Relaxed crystal structures

Sc3PtGe3 (C2/m), relaxed in r2SCAN:
{"group": "C2/m", "cell": {"a": 10.073, "b": 4.1, "c": 13.253, "beta": 109.1}, "sites": [["Sc", "4i", 0.0245, 0, 0.3748], ["Sc", "4i", 0.1016, 0, 0.9249], ["Sc", "4i", 0.2343, 0, 0.2257], ["Pt", "4i", 0.2607, 0, 0.6142], ["Ge", "4i", 0.3701, 0, 0.4578], ["Ge", "4i", 0.3751, 0, 0.9254], ["Ge", "4i", 0.4841, 0, 0.773]]}

Ni4Ga3Al (R3), no spin, relaxed in r2SCAN:
{"group": "R3", "cell": {"a": 6.492, "c": 7.99}, "sites": [["Ni", "3a", 0, 0, 0.145], ["Ni", "9b", 0.3578, 0.429, 0.2864], ["Al", "3a", 0, 0, 0.8456], ["Ga", "9b", 0.9581, 0.2316, 0.3872]]}

Ni4Ga3Al (Cm), no spin, relaxed in r2SCAN:
{"group": "Cm", "cell": {"a": 11.369, "b": 3.906, "c": 4.862, "beta": 102.98}, "sites": [["Ni", "2a", 0, 0, 0], ["Ni", "2a", 0.0013, 0, 0.5025], ["Ni", "2a", 0.2036, 0, 0.3447], ["Ni", "2a", 0.7963, 0, 0.6628], ["Al", "2a", 0.4221, 0, 0.6973], ["Ga", "2a", 0.1892, 0, 0.8382], ["Ga", "2a", 0.5749, 0, 0.2984], ["Ga", "2a", 0.8125, 0, 0.1712]]}

Y2Pd12Ge7 (P-3), relaxed in r2SCAN:
{"group": "P-3", "cell": {"a": 10.182, "c": 3.859}, "sites": [["Y", "2d", "1/3", "2/3", 0.2536], ["Pd", "6g", 0.0618, 0.4419, 0.7489], ["Pd", "6g", 0.1109, 0.2582, 0.2528], ["Ge", "1a", 0, 0, 0], ["Ge", "6g", 0.12, 0.7104, 0.7511]]}
